Relaxed crystal structures

Er3Fe5O12 (Ia-3d), relaxed in r2SCAN:
{"group": "Ia-3d", "cell": {"a": 12.273}, "sites": [["Er", "24c", 0.125, 0, 0.25], ["Fe", "16a", 0, 0, 0], ["Fe", "24d", 0.375, 0, 0.25], ["O", "96h", 0.0265, 0.058, 0.6509]]}

Tb3Sb5O12 (I-43m), relaxed in r2SCAN:
{"group": "I-43m", "cell": {"a": 10.812}, "sites": [["Tb", "12d", 0.25, 0.5, 0], ["Sb", "8c", 0.2427, 0.2427, 0.2427], ["Sb", "12e", 0.2821, 0, 0], ["O", "24g", 0.0998, 0.0998, 0.3958], ["O", "24g", 0.1393, 0.1393, 0.661]]}

Pb5V3O12 (P63/m), relaxed in r2SCAN:
{"group": "P6_3/m", "cell": {"a": 10.118, "c": 7.363}, "sites": [["Pb", "4f", "1/3", "2/3", 0.0093], ["Pb", "6h", 0.2512, 0.0014, 0.25], ["V", "6h", 0.3971, 0.3788, 0.25], ["O", "6h", 0.1816, 0.6968, 0.25], ["O", "6h", 0.505, 0.1013, 0.25], ["O", "12i", 0.0859, 0.3474, 0.5641]]}
